Computed properties of ScSb2Se3SBr (Cm)

ScSb2Se3SBr was modelled from ScBi2S4Br (C2/m; itself a constructed crystal) by replacing Bi by Sb, then replacing 75% of the S by Se in an ordered pattern.

r2SCAN: meta-GGA DFT (our DFT code), gave the structure
HSE06: hybrid DFT (VASP), at the r2SCAN geometry
PBEsol: plane-wave DFT (our DFT code), relaxed for itself

Computing times, on virtual CPUs of a shared AMD EPYC server
Method | k-points | One run
r2SCAN (our DFT code) | 7×7×7 | 3.3 min on 1 CPU
PBEsol (our DFT code) | 7×7×7 | 2 min on 1 CPU
r2SCAN+D3(BJ)-ATM (our DFT code) | 7×7×7 | 1.7 min on 1 CPU
TASK (GPAW) | 7×7×7 | not given
HSE06 (VASP) | 4×4×4 | not given
One run is the wall time to compute the 8-atom cell from scratch, at fixed geometry with those k-points, plus any analysis of its bands, orbitals and charges, which differs between methods.

Spin-orbit coupling is left out of the properties listed below, though the crystal holds Sb. The formation energy's elemental references include the Br2 molecule and the S8 molecule.

The crystal is monoclinic, Cm (No. 8), with a = 13.061 Å, b = 3.854 Å, c = 9.804 Å, β = 119.3°. Its sites are Se 2a (0.8285, 0, 0.695), 2a (0.1698, 0, 0.306), 2a (0.6181, 0, 0.943); S 2a (0.3853, 0, 0.047); Sc 2a (0.9973, 0, 0.001); Br 2a (0.4953, 0, 0.493); Sb 2a (0.7875, 0, 0.249), 2a (0.2183, 0, 0.765). Sc has 2 S at 2.59 and 4 Se at 2.71 to 2.73 Å.

At 0 K, r2SCAN finds no imaginary vibration at the zone centre. Its r2SCAN energy of mixing from ScSb2S4Br and ScSb2Se4Br in the C2/m structure is −8 meV/atom.

Property | r2SCAN | HSE06 | PBEsol
Band gap (eV) | 1.46 | 1.79 | 1.08
Formation energy (eV/atom) | −0.931 | n/a | −0.830
Volume per atom (Å³) | 26.89 | n/a | 24.91
Bulk modulus (GPa) | n/a | n/a | 29
Harmonic-mean electron mass (m_e) | n/a | n/a | 0.285
Harmonic-mean hole mass (m_e) | 0.57 | n/a | 0.51

In r2SCAN the gap is indirect; the conduction edge is mainly Sb p and Sc d.